Relaxed point defects in Sn3O4 (P21/c)

Each is one defect in a periodic cell, named by the atoms that it adds and removes. Nearby atoms may have rearranged, and its site needn't be the most stable one. Unless it was free, the lattice is the bulk crystal's, which may come from another functional.

One Sn vacancy (O32Sn23, charge +2), relaxed in r2SCAN+rVV10:
55
Lattice="0 9.6864 0 8.0588 4.8432 -5.1466 -8.1793 4.8432 -6.3541" pbc="T T T"
O -0.945 13.046 -10.311
Sn 1.284 9.12 -10.219
O 1.168 11.069 -10.15
O -0.539 17.99 -10.158
O 0.651 15.438 -9.804
O -2.065 16.175 -8.931
O -1.75 11.094 -8.77
Sn 0.027 12.165 -8.686
O 1.638 8.177 -8.521
Sn -0.193 16.77 -8.449
O 1.847 13.082 -8.349
Sn -5.441 11.987 -7.752
Sn -2.716 14.605 -7.724
Sn -2.716 9.666 -7.594
O -0.826 13.629 -7.48
O -0.951 8.584 -7.256
Sn 5.39 9.661 -7.067
O 0.745 11.063 -7.101
Sn -5.904 6.95 -6.987
O 0.848 6.248 -6.936
Sn 2.681 7.349 -6.856
Sn 2.555 12.034 -6.675
O -5.472 13.529 -6.433
O -6.346 8.758 -6.146
O -1.859 5.847 -6.036
O -1.927 10.576 -5.871
Sn -0.056 9.684 -5.755
Sn -0.054 14.528 -5.755
O 1.815 8.793 -5.641
O 1.752 13.523 -5.473
O 6.231 10.61 -5.363
O 5.349 5.861 -5.084
Sn -2.666 7.332 -4.837
Sn -2.791 12.024 -4.662
O -0.956 13.119 -4.576
Sn 5.781 12.417 -4.518
O -0.858 8.306 -4.41
Sn -5.502 9.708 -4.442
O 0.836 10.783 -4.253
O 0.715 5.739 -4.029
Sn 2.6 9.702 -3.917
Sn 2.606 4.763 -3.783
Sn 5.327 7.389 -3.751
O -1.959 6.286 -3.162
Sn 0.078 2.597 -3.059
O -1.756 11.196 -2.99
Sn -0.14 7.206 -2.825
O 1.638 8.274 -2.743
O 1.953 3.189 -2.575
O -0.762 3.935 -1.707
O -1.285 8.303 -1.362
O 0.419 1.379 -1.348
Sn -1.408 10.25 -1.292
O 0.83 6.328 -1.197
Sn 0.003 4.843 -0.004

One Sn vacancy (O32Sn23, charge -2), loosely relaxed in r2SCAN+rVV10:
55
Lattice="0 9.6864 0 8.0588 4.8432 -5.1466 -8.1793 4.8432 -6.3541" pbc="T T T"
Sn -0.123 14.537 -11.491
O -0.844 13.062 -10.252
O -0.938 17.904 -10.267
O 0.633 10.616 -9.891
O 0.682 15.525 -9.876
O -1.984 16.027 -8.772
O -1.935 11.259 -8.718
O 1.851 12.906 -8.741
Sn -0.114 7.266 -8.63
Sn 0.047 12.093 -8.559
O 1.752 8.177 -8.495
Sn -2.762 9.711 -7.623
Sn -2.671 14.476 -7.576
Sn -5.547 7.282 -7.356
O -0.8 13.562 -7.384
O -0.972 8.626 -7.347
Sn -5.572 12.093 -7.332
O 0.731 10.967 -7.078
O 0.713 6.32 -7.008
Sn 5.394 9.687 -7.039
Sn 5.319 14.529 -6.999
Sn 2.581 7.235 -6.789
O -6.263 8.93 -6.345
O -6.308 13.665 -6.215
O -1.856 5.683 -5.855
O -1.97 10.557 -5.858
Sn -0.044 9.696 -5.801
Sn 0.067 14.481 -5.754
O 1.801 8.72 -5.579
O 1.951 13.826 -5.618
O 6.162 5.723 -5.254
O 6.156 10.546 -5.272
Sn 8.041 14.517 -5.157
Sn -2.678 7.279 -4.816
Sn -2.707 12.122 -4.74
O -0.843 8.257 -4.521
Sn -5.502 9.68 -4.459
O -0.809 13.039 -4.531
Sn -5.554 4.941 -4.426
Sn 5.47 7.296 -4.093
O 0.708 10.595 -4.083
Sn 5.371 12.095 -4.138
O 0.696 5.819 -4.04
Sn 2.61 4.89 -3.877
Sn 2.59 9.706 -3.911
O -1.963 6.451 -2.988
O -1.933 11.258 -2.976
Sn -0.051 7.308 -2.878
Sn -0.024 12.097 -2.889
O 1.858 3.27 -2.771
O 1.837 8.181 -2.716
O -0.8 3.905 -1.663
O -0.836 8.755 -1.648
O 0.752 1.484 -1.222
O 0.706 6.375 -1.198

One Sn vacancy (O32Sn23, charge -4), loosely relaxed in r2SCAN+rVV10:
55
Lattice="0 9.6864 0 8.0588 4.8432 -5.1466 -8.1793 4.8432 -6.3541" pbc="T T T"
O -0.921 13.073 -10.277
O -0.585 18.031 -10.2
O 1.167 10.975 -9.973
O 0.737 15.448 -9.86
O -1.823 11.127 -8.823
Sn 0.025 12.101 -8.72
O -1.936 16.112 -8.746
Sn -0.088 16.923 -8.654
O 1.824 8.085 -8.442
O 1.828 13.163 -8.401
Sn -2.679 14.533 -7.769
Sn -2.681 9.612 -7.687
Sn -5.485 12.158 -7.393
O -0.81 13.524 -7.417
O -0.836 8.677 -7.33
Sn 5.257 14.588 -7.14
O 0.705 6.303 -6.964
O 0.781 11.118 -7.047
Sn 5.333 9.7 -6.89
Sn -5.97 6.645 -6.813
Sn 2.566 7.222 -6.684
Sn 2.63 12.172 -6.743
O -6.381 8.695 -6.217
O -5.789 13.728 -6.2
O -1.95 5.682 -5.919
O -1.914 10.579 -5.931
Sn -0.059 9.685 -5.754
Sn -0.059 14.528 -5.755
O 1.797 8.791 -5.579
O 1.834 13.691 -5.591
O 5.68 5.646 -5.314
O 6.269 10.674 -5.293
Sn -2.748 7.199 -4.764
Sn -2.685 12.147 -4.824
Sn 5.863 12.72 -4.693
Sn -5.446 9.67 -4.618
O -0.899 8.254 -4.46
O -0.823 13.067 -4.546
Sn -5.373 4.782 -4.37
O 0.721 10.693 -4.18
O 0.694 5.847 -4.095
Sn 5.372 7.212 -4.119
Sn 2.567 9.758 -3.825
Sn 2.562 4.84 -3.741
O -1.943 6.207 -3.107
O -1.935 11.283 -3.069
Sn -0.024 2.448 -2.856
O 1.821 3.26 -2.766
Sn -0.138 7.269 -2.791
O 1.709 8.244 -2.688
O -0.851 3.92 -1.65
O -1.279 8.395 -1.536
O 0.478 1.34 -1.311
O 0.809 6.296 -1.234
Sn 0.004 4.841 -0.005

One Sn vacancy (O32Sn23, charge +1, atomic moments summing to 0.8 μB), relaxed in r2SCAN+rVV10:
55
Lattice="0 9.6864 0 8.0588 4.8432 -5.1466 -8.1793 4.8432 -6.3541" pbc="T T T"
O -0.946 13.05 -10.312
Sn 1.22 9.136 -10.188
O 1.122 11.075 -10.133
O -0.596 17.986 -10.129
O 0.633 15.451 -9.805
O -2.086 16.127 -8.895
O -1.783 11.106 -8.769
Sn -0.001 12.167 -8.689
O 1.607 8.175 -8.504
O 1.813 13.102 -8.368
Sn -0.225 16.758 -8.441
Sn -5.431 11.994 -7.691
Sn -2.74 14.569 -7.687
Sn -2.731 9.657 -7.596
O -0.838 13.626 -7.468
O -0.956 8.58 -7.247
Sn 5.404 9.638 -7.061
O 0.726 11.068 -7.106
Sn -5.838 6.978 -7.006
O 0.828 6.248 -6.932
Sn 2.667 7.339 -6.849
Sn 2.554 12.042 -6.716
O -5.534 13.528 -6.375
O -6.338 8.781 -6.159
O -1.87 5.836 -6.012
O -1.93 10.571 -5.871
Sn -0.057 9.684 -5.756
Sn -0.054 14.528 -5.755
O 1.817 8.798 -5.641
O 1.763 13.534 -5.496
O 6.222 10.586 -5.35
O 5.411 5.864 -5.142
Sn -2.666 7.326 -4.795
Sn -2.779 12.033 -4.667
O -0.939 13.12 -4.58
Sn 5.714 12.387 -4.5
O -0.84 8.301 -4.405
Sn -5.516 9.731 -4.449
O 0.842 10.788 -4.263
O 0.726 5.743 -4.04
Sn 2.615 9.709 -3.915
Sn 2.629 4.8 -3.819
Sn 5.319 7.38 -3.81
Sn 0.111 2.611 -3.069
O -1.925 6.268 -3.141
O -1.723 11.197 -3.009
Sn -0.112 7.204 -2.82
O 1.671 8.262 -2.742
O 1.974 3.238 -2.612
O -0.745 3.92 -1.706
O 0.476 1.383 -1.379
O -1.238 8.298 -1.379
Sn -1.342 10.236 -1.323
O 0.831 6.324 -1.195
Sn 0.003 4.843 -0.005

One Sn vacancy (O32Sn23, charge -3, atomic moments summing to 0.7 μB), loosely relaxed in r2SCAN+rVV10:
55
Lattice="0 9.6864 0 8.0588 4.8432 -5.1466 -8.1793 4.8432 -6.3541" pbc="T T T"
O -0.938 13.054 -10.292
O -0.391 18.095 -10.19
O 1.174 10.976 -9.962
O 0.708 15.436 -9.841
O -1.802 11.085 -8.835
O -1.923 16.21 -8.783
Sn 0.033 12.105 -8.718
Sn -0.049 16.931 -8.616
O 1.866 8.066 -8.423
O 1.839 13.16 -8.391
Sn -2.668 14.588 -7.835
Sn -2.689 9.603 -7.652
O -0.816 13.539 -7.45
Sn -5.483 12.157 -7.409
O -0.821 8.697 -7.333
Sn 5.219 14.54 -7.228
O 0.777 11.137 -7.025
O 0.719 6.302 -6.937
Sn 5.303 9.751 -6.888
Sn -6.019 6.641 -6.819
Sn 2.583 7.216 -6.651
Sn 2.614 12.17 -6.728
O -6.394 8.704 -6.213
O -5.761 13.732 -6.216
O -1.948 5.678 -5.953
O -1.92 10.576 -5.91
Sn -0.069 14.502 -5.769
Sn -0.057 9.694 -5.744
O 1.802 8.803 -5.577
O 1.827 13.684 -5.576
O 6.269 10.768 -5.298
O 5.555 5.292 -5.213
Sn 8.051 9.688 -5.15
Sn -2.751 7.194 -4.803
Sn -2.709 12.155 -4.825
Sn 6.155 12.837 -4.802
Sn -5.461 9.674 -4.619
O -0.901 8.246 -4.476
O -0.842 13.054 -4.544
Sn -5.363 4.776 -4.373
O 0.678 5.814 -4.096
Sn 5.416 7.089 -4.147
O 0.69 10.674 -4.134
Sn 2.558 9.771 -3.822
Sn 2.525 4.823 -3.706
O -1.96 6.237 -3.115
O -2.002 11.324 -3.009
Sn -0.067 2.453 -2.836
Sn -0.119 7.244 -2.839
O 1.788 3.231 -2.748
O 1.712 8.235 -2.705
O -0.882 3.969 -1.648
O -1.23 8.429 -1.596
O 0.363 1.395 -1.232
O 0.791 6.32 -1.222

One O vacancy (O31Sn24, charge -2), relaxed in r2SCAN+rVV10:
55
Lattice="0 9.6864 0 8.0588 4.8432 -5.1466 -8.1793 4.8432 -6.3541" pbc="T T T"
O -0.863 17.928 -10.254
O -1.03 13.086 -10.187
O 0.725 10.717 -9.928
O 0.754 15.49 -9.854
O -1.97 11.153 -8.716
O -1.972 16.087 -8.747
Sn -0.12 12.123 -8.634
Sn -0.067 16.927 -8.634
O 1.756 8.211 -8.484
O 1.774 13.035 -8.547
Sn -2.774 9.606 -7.577
Sn -2.772 14.555 -7.602
O -0.883 8.674 -7.376
Sn -5.485 12.11 -7.422
O -0.905 13.577 -7.379
O 0.693 6.302 -6.961
Sn -5.801 7.633 -7.022
O 0.718 11.144 -7.031
Sn 2.643 7.125 -6.851
Sn 5.383 9.68 -6.94
Sn 5.323 14.533 -6.934
Sn 2.582 12.13 -6.825
Sn -8.019 9.524 -6.399
O -6.294 13.621 -6.231
O -1.959 5.742 -5.852
O -1.915 10.528 -5.87
Sn -0.026 9.649 -5.786
Sn -0.09 4.839 -5.739
O 1.841 8.758 -5.682
O 1.784 13.625 -5.624
O 6.332 10.549 -5.278
O 6.201 5.749 -5.234
Sn -2.708 7.3 -4.693
Sn -2.732 12.042 -4.724
O -0.855 13.024 -4.55
Sn -5.49 4.853 -4.515
O -0.813 8.222 -4.504
Sn -5.35 9.879 -4.38
O 0.801 10.663 -4.182
Sn 5.482 12.091 -4.198
O 0.731 5.795 -4.114
Sn 5.33 7.229 -4.057
Sn 2.659 9.668 -3.969
Sn 2.616 4.863 -3.9
O -1.905 6.372 -2.976
O -1.886 11.139 -3.021
Sn -0.029 7.264 -2.86
Sn -0.018 12.076 -2.91
O 1.821 8.207 -2.772
O 1.831 3.352 -2.707
O -0.886 3.832 -1.74
O -0.845 8.701 -1.611
O 0.765 1.434 -1.274
O 0.85 6.297 -1.289
Sn 0.013 9.689 -0.02

One O vacancy (O31Sn24, charge -1, atomic moments summing to 0.5 μB), relaxed in r2SCAN+rVV10:
55
Lattice="0 9.6864 0 8.0588 4.8432 -5.1466 -8.1793 4.8432 -6.3541" pbc="T T T"
O -0.988 13.062 -10.217
O -0.877 17.938 -10.243
O 0.715 10.713 -9.92
O 0.727 15.485 -9.854
O -1.97 11.165 -8.734
O -1.98 16.099 -8.746
Sn -0.114 12.116 -8.629
Sn -0.075 16.934 -8.632
O 1.777 8.184 -8.485
O 1.782 13.016 -8.529
Sn -2.752 9.611 -7.603
Sn -2.758 14.555 -7.61
O -0.869 8.687 -7.376
Sn -5.502 12.123 -7.39
O -0.894 13.576 -7.39
Sn -5.82 7.577 -7.055
O 0.71 6.304 -6.973
O 0.712 11.138 -7.022
Sn 5.356 14.509 -6.996
Sn 5.394 9.688 -6.948
Sn 2.612 7.212 -6.784
Sn 2.58 12.102 -6.794
Sn -8.013 9.526 -6.406
O -6.306 13.633 -6.218
O -1.945 5.737 -5.865
O -1.931 10.534 -5.883
Sn -0.043 9.665 -5.767
Sn -0.074 14.526 -5.75
O 1.833 8.795 -5.646
O 1.8 13.628 -5.624
O 6.169 5.727 -5.268
O 6.343 10.538 -5.277
Sn -2.716 12.074 -4.752
Sn -2.704 7.289 -4.708
O -0.846 13.034 -4.557
Sn -5.496 4.864 -4.504
O -0.815 8.226 -4.499
Sn -5.414 9.844 -4.336
O 0.785 10.67 -4.164
Sn 5.482 12.077 -4.209
O 0.746 5.801 -4.124
Sn 5.36 7.234 -4.09
Sn 2.61 4.841 -3.886
Sn 2.646 9.703 -3.916
O -1.898 6.372 -2.989
O -1.898 11.158 -3.041
Sn -0.02 7.256 -2.866
Sn -0.031 12.083 -2.911
O 1.84 8.194 -2.756
O 1.827 3.331 -2.712
O -0.872 3.832 -1.726
O -0.833 8.693 -1.615
O 0.746 1.43 -1.271
O 0.848 6.291 -1.286
Sn -0.002 9.686 -0.011

One interstitial Sn atom (O32Sn25, charge +2), loosely relaxed in r2SCAN+rVV10:
57
Lattice="0 9.6864 0 8.0588 4.8432 -5.1466 -8.1793 4.8432 -6.3541" pbc="T T T"
Sn -0.108 14.522 -11.476
O -0.859 13.031 -10.252
O -0.889 17.985 -10.159
O 0.8 10.747 -9.955
O 0.622 15.541 -9.836
Sn 2.483 14.68 -9.453
O -1.953 11.168 -8.773
O -1.988 16.024 -8.826
Sn -4.59 7.33 -8.622
Sn -0.117 12.091 -8.575
Sn -0.163 7.24 -8.54
O 1.783 12.942 -8.525
O 1.739 8.075 -8.397
Sn -2.754 9.709 -7.588
Sn -2.751 14.484 -7.626
Sn -5.529 12.045 -7.362
O -0.927 13.522 -7.359
O -0.948 8.689 -7.308
O 0.662 6.24 -6.965
Sn 5.405 9.574 -7.048
O 0.681 11.108 -6.973
Sn 5.343 14.513 -6.997
Sn 2.561 12.066 -6.744
Sn 2.517 7.183 -6.648
Sn -5.88 6.91 -6.155
O -6.305 13.559 -6.166
O -6.269 8.895 -6.104
O -1.994 5.73 -5.889
O -1.993 10.572 -5.85
Sn -0.109 9.683 -5.696
O 1.768 13.662 -5.679
Sn -0.137 14.496 -5.72
O 1.76 8.782 -5.585
O 6.183 5.699 -5.263
O 6.188 10.502 -5.309
Sn 8.046 14.459 -5.142
Sn -2.73 7.269 -4.681
Sn -2.721 12.092 -4.658
Sn -5.338 4.563 -4.399
O -0.895 8.268 -4.42
Sn 5.559 12.159 -4.362
O -0.876 13.064 -4.45
O 0.706 5.867 -4.163
Sn 5.432 7.269 -4.155
O 0.749 10.648 -4.078
Sn 2.559 4.988 -4.019
Sn 2.578 9.64 -3.871
O -1.907 6.308 -3.004
O -1.875 11.192 -2.964
Sn 0.018 2.413 -2.824
O 1.824 3.424 -2.845
Sn -0.062 7.236 -2.841
O 1.811 8.142 -2.7
O -0.78 3.821 -1.586
O -0.904 8.582 -1.518
O 0.805 1.411 -1.175
O 0.788 6.257 -1.239

One interstitial Sn atom (O32Sn25, charge +4), loosely relaxed in r2SCAN+rVV10:
57
Lattice="0 9.6864 0 8.0588 4.8432 -5.1466 -8.1793 4.8432 -6.3541" pbc="T T T"
O -0.956 13.105 -10.163
O -1.029 17.915 -10.213
O 0.787 15.677 -10.055
O 0.561 10.627 -9.834
Sn 2.448 9.826 -9.418
Sn 2.539 14.492 -9.35
O -2.108 11.243 -8.765
O -1.985 15.94 -8.808
Sn -0.162 7.265 -8.628
Sn -0.178 12.06 -8.577
O 1.722 8.133 -8.539
O 1.713 12.901 -8.425
Sn -5.576 14.687 -7.828
Sn -2.756 9.727 -7.601
Sn -2.618 14.487 -7.553
Sn -5.113 7.835 -7.391
O -1.014 8.649 -7.345
O -0.912 13.457 -7.265
O 0.72 6.159 -7.141
Sn 5.463 9.596 -7.119
Sn 5.396 14.511 -7.1
O 0.666 11.037 -7.023
Sn 2.573 7.152 -6.868
Sn -5.756 11.613 -6.586
Sn 2.498 12.044 -6.643
O -6.322 13.686 -6.215
O -6.248 8.89 -6.125
O -1.916 5.756 -5.88
O -2.014 10.59 -5.892
Sn -0.031 4.878 -5.692
O 1.691 8.664 -5.745
Sn -0.149 9.679 -5.73
O 1.837 13.685 -5.589
O 6.092 5.81 -5.325
O 6.156 10.495 -5.327
Sn 7.867 4.865 -5.055
Sn 8.002 9.608 -5.131
Sn -2.686 7.279 -4.684
Sn -2.643 12.187 -4.688
O -0.877 8.309 -4.417
O -0.773 13.131 -4.433
Sn 2.7 9.633 -4.313
O 0.851 5.975 -4.17
Sn 5.332 7.337 -4.178
O 0.887 10.716 -4.246
Sn 5.348 12.012 -4.204
Sn 2.664 4.957 -3.915
O -1.781 11.16 -3.076
O -1.827 6.352 -3.026
Sn 0.087 12.072 -2.882
Sn 0.03 7.316 -2.834
O 1.92 3.406 -2.693
O 1.909 8.36 -2.721
O -0.775 3.721 -1.573
O -0.834 8.673 -1.549
O 0.861 1.253 -1.287
O 0.76 6.205 -1.274

One interstitial Sn atom (O32Sn25, charge -2), loosely relaxed in r2SCAN+rVV10:
57
Lattice="0 9.6864 0 8.0588 4.8432 -5.1466 -8.1793 4.8432 -6.3541" pbc="T T T"
Sn -0.195 9.79 -11.428
O -1.028 17.91 -10.353
O -0.959 13.111 -10.283
O 0.633 15.523 -9.919
O 0.57 10.645 -9.728
O -2.087 16.053 -8.822
O -2.043 11.325 -8.684
O 1.74 13.107 -8.666
Sn -0.23 16.997 -8.691
O 1.7 8.017 -8.603
Sn -0.172 12.237 -8.614
Sn -2.814 9.776 -7.565
O -1.003 8.786 -7.501
Sn -2.888 14.605 -7.535
Sn -5.536 7.233 -7.433
O -0.995 13.692 -7.388
Sn 2.497 15.974 -7.386
Sn -5.633 12.174 -7.298
O 0.464 6.395 -6.978
O 0.633 11.493 -6.905
Sn 2.564 12.324 -6.885
Sn 5.366 14.593 -6.947
O -6.438 8.826 -6.405
O -6.376 13.762 -6.203
Sn 2.712 9.246 -6.13
O -2.056 5.789 -5.784
O 3.161 7.242 -5.773
Sn 0.001 9.688 -5.803
O -1.891 10.598 -5.848
O 1.824 14.005 -5.765
Sn -0.188 4.923 -5.717
O 6.046 10.513 -5.371
O 6.098 5.828 -5.203
Sn 7.958 9.737 -5.164
Sn -5.455 9.711 -4.806
Sn -2.804 7.402 -4.716
Sn -2.734 12.137 -4.731
O -0.921 8.297 -4.499
O -0.843 13.081 -4.536
Sn -5.582 4.883 -4.353
Sn 5.283 12.068 -4.234
Sn 5.267 7.389 -4.061
O 0.602 5.85 -4.043
O 0.707 10.665 -3.991
Sn 2.533 5.047 -3.857
Sn 2.638 10.008 -3.448
O -1.951 11.292 -2.966
Sn -0.043 2.458 -2.862
O -2.007 6.582 -2.932
Sn -0.089 7.398 -2.862
O 1.838 3.345 -2.844
O 1.82 8.201 -2.733
Sn -2.614 4.78 -2.15
O -0.759 3.946 -1.692
O -0.812 8.872 -1.622
O 0.706 1.556 -1.156
O 0.66 6.419 -1.213

One interstitial Sn atom (O32Sn25, charge -4), loosely relaxed in r2SCAN+rVV10:
57
Lattice="0 9.6864 0 8.0588 4.8432 -5.1466 -8.1793 4.8432 -6.3541" pbc="T T T"
O -1.099 17.927 -10.242
O -1.129 13.075 -10.15
O 0.607 15.559 -9.86
O 0.518 10.592 -9.806
Sn 2.514 14.901 -9.246
Sn -0.322 7.233 -8.592
O -2.07 11.187 -8.648
Sn -0.225 12.084 -8.594
O 1.648 13.025 -8.555
Sn -4.211 16.608 -8.624
O 1.557 8.189 -8.498
O -2.026 15.837 -8.49
Sn -3.051 9.675 -7.475
Sn -5.538 12.163 -7.449
O -1.088 8.67 -7.299
O -0.912 13.473 -7.266
Sn -2.834 14.302 -7.325
O 0.645 6.237 -7.007
O 0.651 11.106 -7.006
Sn 5.253 14.516 -6.984
Sn 5.313 9.633 -6.928
Sn 2.535 12.06 -6.866
Sn 2.502 7.26 -6.845
Sn -8.104 9.532 -6.374
Sn -5.913 7.606 -6.306
O -6.455 13.598 -6.217
O -4.856 9.554 -5.959
O -2.038 10.601 -5.818
Sn -0.072 4.811 -5.711
O -1.949 5.661 -5.69
O 1.577 8.684 -5.695
Sn -0.192 9.685 -5.741
O 1.81 13.616 -5.663
O 6.253 10.537 -5.253
O 6.056 5.773 -5.233
Sn 7.936 4.854 -5.133
Sn 5.32 12.343 -4.773
Sn -2.79 7.239 -4.64
Sn -2.736 12.152 -4.612
Sn -5.604 4.832 -4.534
O -0.814 13.02 -4.481
O -0.939 8.251 -4.442
O 0.78 10.655 -4.169
O 0.746 5.83 -4.131
Sn 2.676 9.651 -4.113
Sn 5.233 7.238 -3.98
Sn 2.595 4.846 -3.883
O -1.839 11.125 -2.998
O -1.927 6.365 -2.92
Sn -0.054 7.284 -2.866
O 1.802 8.222 -2.83
Sn 0.019 12.054 -2.827
O 1.814 3.357 -2.744
O -0.944 3.807 -1.694
O -0.873 8.724 -1.626
O 0.805 6.305 -1.296
O 0.689 1.431 -1.174

One interstitial Sn atom (O32Sn25, charge +3, atomic moments summing to 0.8 μB), loosely relaxed in r2SCAN+rVV10:
57
Lattice="0 9.6864 0 8.0588 4.8432 -5.1466 -8.1793 4.8432 -6.3541" pbc="T T T"
O -0.933 13.1 -10.174
O -1.048 17.918 -10.192
O 0.78 15.701 -10.057
O 0.562 10.625 -9.832
Sn 2.452 9.818 -9.466
Sn 2.54 14.513 -9.362
O -2.068 11.254 -8.764
O -1.97 15.93 -8.787
Sn -0.168 7.271 -8.612
O 1.723 8.141 -8.556
Sn -0.152 12.069 -8.574
O 1.745 12.9 -8.445
Sn -5.656 14.679 -7.895
Sn -2.764 9.751 -7.596
Sn -2.629 14.446 -7.537
Sn -5.099 7.815 -7.354
O -1.005 8.668 -7.337
O -0.853 13.476 -7.271
O 0.744 6.156 -7.149
Sn 5.448 9.617 -7.101
Sn 5.392 14.495 -7.103
O 0.701 11.037 -7.025
Sn 2.582 7.166 -6.885
Sn 2.532 12.053 -6.655
Sn -5.762 11.62 -6.587
O -6.37 13.674 -6.234
O -6.253 8.926 -6.127
O -1.88 5.764 -5.882
O -1.982 10.626 -5.894
O 1.666 8.639 -5.756
Sn -0.014 4.871 -5.697
Sn -0.138 9.689 -5.724
O 1.852 13.678 -5.586
O 6.057 5.768 -5.304
O 6.157 10.51 -5.315
Sn 8 9.618 -5.131
Sn 7.842 4.857 -5.041
Sn -2.688 7.273 -4.7
Sn -2.647 12.187 -4.67
O -0.888 8.319 -4.413
Sn 2.743 9.622 -4.36
O -0.774 13.128 -4.43
O 0.842 5.947 -4.166
Sn 5.341 7.334 -4.167
O 0.9 10.713 -4.234
Sn 5.332 11.998 -4.154
Sn 2.664 4.946 -3.892
O -1.778 11.158 -3.059
O -1.83 6.351 -3.028
Sn 0.084 12.078 -2.874
Sn 0.026 7.31 -2.848
O 1.872 8.318 -2.781
O 1.911 3.4 -2.67
O -0.795 3.739 -1.575
O -0.842 8.658 -1.545
O 0.784 1.274 -1.256
O 0.755 6.205 -1.278

One interstitial Sn atom (O32Sn25, charge +1, atomic moments summing to 0.7 μB), loosely relaxed in r2SCAN+rVV10:
57
Lattice="0 9.6864 0 8.0588 4.8432 -5.1466 -8.1793 4.8432 -6.3541" pbc="T T T"
Sn -0.128 14.511 -11.465
Sn -0.122 19.317 -11.48
O -0.884 13.022 -10.236
O -0.913 17.967 -10.187
O 0.753 10.711 -9.908
O 0.605 15.522 -9.829
Sn 2.472 14.669 -9.473
O -1.991 11.164 -8.752
O -2.031 16.015 -8.826
Sn -4.509 7.397 -8.684
Sn -0.218 7.229 -8.558
Sn -0.134 12.073 -8.573
O 1.759 12.954 -8.519
O 1.68 8.066 -8.4
Sn -2.765 14.476 -7.628
Sn -2.779 9.709 -7.542
O -0.963 8.692 -7.304
Sn -5.534 12.041 -7.342
O -0.934 13.504 -7.347
O 0.624 6.241 -6.967
Sn 5.408 9.573 -7.037
O 0.694 11.101 -6.974
Sn 5.368 14.498 -7
Sn 2.571 12.071 -6.768
Sn 2.487 7.17 -6.675
Sn -5.799 6.896 -6.166
O -6.304 13.553 -6.151
O -6.284 8.879 -6.115
O -2.007 5.711 -5.873
O -1.957 10.591 -5.834
Sn -0.09 9.68 -5.696
O 1.773 13.658 -5.691
Sn -0.139 14.489 -5.719
O 1.774 8.776 -5.584
O 6.189 5.706 -5.263
O 6.164 10.472 -5.284
Sn -2.719 7.274 -4.685
Sn -2.701 12.103 -4.637
Sn 5.507 12.242 -4.512
Sn -5.372 4.589 -4.363
O -0.872 8.255 -4.432
O -0.854 13.069 -4.434
O 0.718 5.866 -4.17
Sn 5.414 7.258 -4.148
O 0.771 10.643 -4.073
Sn 2.58 4.978 -4.034
Sn 2.607 9.646 -3.868
O -1.898 6.321 -2.991
O -1.845 11.198 -2.951
O 1.821 3.445 -2.852
Sn 0.047 2.409 -2.806
Sn -0.04 7.237 -2.846
O 1.846 8.127 -2.706
O -0.777 3.818 -1.581
O -0.834 8.641 -1.567
O 0.774 6.266 -1.222
O 0.831 1.424 -1.147

One interstitial Sn atom (O32Sn25, charge -1, atomic moments summing to 0.7 μB), loosely relaxed in r2SCAN+rVV10:
57
Lattice="0 9.6864 0 8.0588 4.8432 -5.1466 -8.1793 4.8432 -6.3541" pbc="T T T"
O -0.938 13.137 -10.274
O -1.004 17.931 -10.349
O 0.672 15.577 -9.918
O 0.601 10.663 -9.783
O -2.06 16.08 -8.816
Sn -0.203 7.35 -8.681
O -2.015 11.323 -8.708
O 1.771 13.109 -8.654
Sn -0.139 12.225 -8.633
O 1.724 8.115 -8.491
Sn -2.815 9.795 -7.578
Sn -2.84 14.577 -7.591
O -1.001 8.804 -7.489
Sn -5.545 7.309 -7.429
O -0.958 13.667 -7.392
Sn 2.479 15.929 -7.382
Sn -5.63 12.14 -7.328
Sn 5.402 9.66 -7.192
O 0.454 6.392 -6.982
O 0.672 11.413 -6.957
Sn 5.365 14.585 -6.963
Sn 2.564 12.3 -6.871
O -6.455 8.85 -6.395
O -6.371 13.734 -6.226
Sn 2.684 9.113 -5.97
O -1.901 10.62 -5.857
O -2.078 5.751 -5.81
Sn -0.029 9.689 -5.802
O 1.824 13.983 -5.789
Sn -0.194 4.919 -5.718
O 3.109 7.129 -5.714
O 6.049 10.564 -5.344
O 6.106 5.819 -5.224
Sn 7.99 4.946 -5.104
Sn 7.953 9.774 -5.147
Sn -5.434 9.717 -4.807
Sn -2.822 7.363 -4.735
Sn -2.739 12.143 -4.738
O -0.95 8.29 -4.508
O -0.863 13.096 -4.527
Sn -5.576 4.87 -4.445
Sn 5.3 12.122 -4.201
O 0.61 5.852 -4.065
Sn 5.305 7.385 -4.074
O 0.7 10.676 -4.007
Sn 2.542 5.056 -3.877
Sn 2.59 10.045 -3.351
O -2.01 6.527 -2.964
O -1.971 11.308 -2.961
Sn -0.069 2.48 -2.861
Sn -0.104 7.38 -2.879
O 1.814 3.359 -2.848
O 1.806 8.199 -2.744
O -0.812 3.952 -1.663
O -0.818 8.859 -1.64
O 0.715 1.553 -1.187
O 0.656 6.413 -1.23
